Relaxed structures from a DFT study of a free-standing (11-20) film of 6 cation layers cut from α (corundum, R-3c) Al2O3; indexed on a 4.8 × 4.8 × 13.0 Å cell, with 2 H2O taken up on each face per 36 Å² cell

They can include metastable forms, forms that only their symmetry keeps from distorting, and reference structures, such as a clean host or a free molecule. Many lattices were held, and may come from another functional. Learned potentials proposed many of the starting structures, and made any amorphous part.

A film (24 Al, 8 H and 40 O atoms), relaxed in r2SCAN+rVV10:
72
Lattice="5.1177 0 0 0.7097 6.946 0 0 0 30.9" pbc="T T F"
H 3.678 0.918 7.018
H 0.939 4.621 7.502
O 3.178 0.723 7.812
H 1.467 0.729 8.048
H 3.448 5.919 8.031
O 5.615 5.245 8.08
O 3.051 5.217 8.594
O 0.873 0.675 8.833
O 4.75 2.793 8.844
Al 4.088 1.1 9.326
Al 4.506 4.492 9.406
Al 1.598 5.861 9.503
Al 1.155 2.432 9.754
O 4.967 6.324 10.168
O 1.253 4.158 10.268
O 2.728 1.775 10.385
O 0.181 1.694 11.067
O 3.797 4.16 11.135
O 2.421 6.277 11.152
Al 4.238 5.927 11.825
Al 1.633 0.987 11.942
Al 3.851 2.453 11.882
Al 2.011 4.526 11.906
O 3.406 0.672 12.605
O 2.079 2.804 12.615
O 0.54 5.224 12.797
O 3.095 5.217 13.338
O 4.625 2.807 13.537
O 0.856 0.673 13.564
Al 4.18 1.035 14.261
Al 1.293 2.458 14.267
Al 4.535 4.515 14.25
Al 1.649 5.916 14.272
O 1.209 4.157 14.991
O 4.973 6.278 14.985
O 2.738 1.747 15.178
O 0.179 1.747 15.722
O 3.768 4.157 15.909
O 2.414 6.278 15.915
Al 1.622 1.035 16.639
Al 3.852 2.458 16.633
Al 1.976 4.515 16.65
Al 4.208 5.916 16.628
O 3.415 0.673 17.336
O 2.066 2.807 17.364
O 0.536 5.217 17.562
O 3.1 5.224 18.103
O 0.847 0.672 18.295
O 4.638 2.804 18.285
Al 4.192 0.987 18.958
Al 1.293 2.453 19.019
Al 4.571 4.526 18.995
Al 1.68 5.926 19.076
O 4.981 6.277 19.748
O 2.74 1.694 19.834
O 1.239 4.16 19.765
O 5.288 1.775 20.515
O 3.813 4.157 20.633
O 2.409 6.324 20.733
Al 3.715 2.432 21.146
Al 4.158 5.861 21.398
Al 1.948 4.491 21.494
Al 1.531 1.1 21.574
O 3.433 0.675 22.067
O 2.192 2.792 22.057
O 5.611 5.217 22.306
O 3.057 5.244 22.82
H 4.028 0.729 22.852
H 0.89 5.919 22.869
O 0.621 0.723 23.088
H 3.499 4.621 23.398
H 1.119 0.92 23.882

A film (24 Al, 8 H and 40 O atoms), relaxed in r2SCAN+rVV10:
72
Lattice="5.1177 0 0 0.7097 6.946 0 0 0 30.7" pbc="T T F"
H 3.686 0.906 6.98
H 0.948 4.606 7.462
O 3.187 0.708 7.773
H 1.476 0.715 8.009
O 5.624 5.23 8.04
H 3.457 5.906 7.991
O 3.06 5.204 8.554
O 0.881 0.661 8.793
O 4.758 2.778 8.803
Al 4.096 1.086 9.287
Al 4.514 4.477 9.365
Al 1.607 5.847 9.462
Al 1.162 2.417 9.714
O 4.976 6.31 10.127
O 1.261 4.143 10.227
O 2.736 1.761 10.346
O 0.188 1.679 11.027
O 3.806 4.145 11.095
O 2.43 6.262 11.112
Al 3.859 2.439 11.842
Al 4.247 5.912 11.784
Al 1.641 0.972 11.902
Al 2.019 4.512 11.866
O 3.414 0.658 12.566
O 2.087 2.79 12.575
O 0.549 5.21 12.758
O 3.103 5.203 13.298
O 0.864 0.659 13.525
O 4.633 2.794 13.497
Al 4.189 1.021 14.222
Al 1.302 2.444 14.228
Al 4.543 4.501 14.211
Al 1.657 5.902 14.233
O 4.981 6.265 14.946
O 1.218 4.144 14.952
O 2.747 1.733 15.141
O 0.188 1.734 15.683
O 3.776 4.143 15.87
O 2.423 6.265 15.876
Al 1.63 1.021 16.601
Al 3.861 2.444 16.595
Al 1.985 4.502 16.611
Al 4.217 5.902 16.591
O 3.423 0.659 17.302
O 2.074 2.794 17.326
O 0.544 5.204 17.523
O 3.109 5.212 18.063
O 4.642 2.792 18.247
O 0.854 0.659 18.256
Al 4.203 0.976 18.924
Al 1.303 2.446 18.979
Al 4.574 4.51 18.961
Al 1.686 5.911 19.032
O 1.244 4.15 19.723
O 4.993 6.258 19.717
O 2.749 1.675 19.809
O 0.184 1.775 20.464
O 3.78 4.145 20.593
O 2.416 6.325 20.683
Al 3.735 2.409 21.129
Al 4.175 5.859 21.359
Al 1.553 1.086 21.499
Al 2.005 4.464 21.451
O 3.533 0.652 22.04
O 2.203 2.759 22.02
O 5.617 5.103 22.21
H 4.25 0.658 22.74
O 3.12 5.207 22.799
O 0.765 0.686 23.075
H 5.416 4.919 23.129
H 2.618 5.919 23.224
H 1.066 1.333 23.72

A film (24 Al, 8 H and 40 O atoms), relaxed in r2SCAN+rVV10:
72
Lattice="5.1177 0 0 0.7097 6.946 0 0 0 30.4" pbc="T T F"
H 5.34 5.9 7.005
O 3.394 0.659 7.334
H 2.448 0.845 7.269
H 4.608 2.801 7.347
O 0.577 5.223 7.593
H 3.49 5.986 7.566
O 3.131 5.258 8.127
O 4.666 2.865 8.309
O 0.83 0.753 8.355
Al 4.152 0.982 8.921
Al 1.674 5.958 8.94
Al 4.582 4.614 8.988
Al 1.216 2.348 9.195
O 1.247 4.119 9.698
O 5 6.292 9.777
O 2.768 1.752 9.911
O 5.291 1.749 10.55
O 3.794 4.154 10.642
O 2.423 6.272 10.661
Al 1.627 0.995 11.439
Al 3.846 2.459 11.399
Al 1.99 4.517 11.362
Al 4.219 5.917 11.395
O 3.403 0.674 12.13
O 2.072 2.806 12.114
O 0.545 5.205 12.311
O 3.099 5.207 12.845
O 0.852 0.669 13.062
O 4.623 2.803 13.052
Al 4.181 1.031 13.777
Al 1.296 2.454 13.772
Al 4.538 4.503 13.77
Al 1.652 5.905 13.773
O 1.212 4.149 14.504
O 4.975 6.27 14.494
O 2.736 1.743 14.69
O 0.178 1.74 15.232
O 3.769 4.151 15.424
O 2.415 6.272 15.421
Al 1.62 1.029 16.149
Al 3.851 2.452 16.146
Al 4.208 5.911 16.139
Al 1.976 4.51 16.162
O 3.414 0.667 16.847
O 2.065 2.802 16.876
O 0.536 5.212 17.074
O 3.098 5.22 17.614
O 0.846 0.666 17.806
O 4.637 2.799 17.798
Al 4.191 0.981 18.471
Al 1.292 2.448 18.53
Al 4.569 4.521 18.507
Al 1.679 5.922 18.588
O 2.739 1.689 19.346
O 1.238 4.155 19.278
O 4.979 6.272 19.261
O 5.286 1.77 20.027
O 3.811 4.153 20.145
O 2.407 6.319 20.245
Al 3.712 2.427 20.658
Al 4.156 5.857 20.91
Al 1.946 4.487 21.007
Al 1.528 1.095 21.087
O 3.43 0.67 21.58
O 2.19 2.788 21.569
O 5.61 5.213 21.819
O 3.055 5.24 22.332
H 4.025 0.725 22.365
H 0.889 5.914 22.382
O 0.618 0.718 22.601
H 3.496 4.616 22.911
H 1.116 0.917 23.395
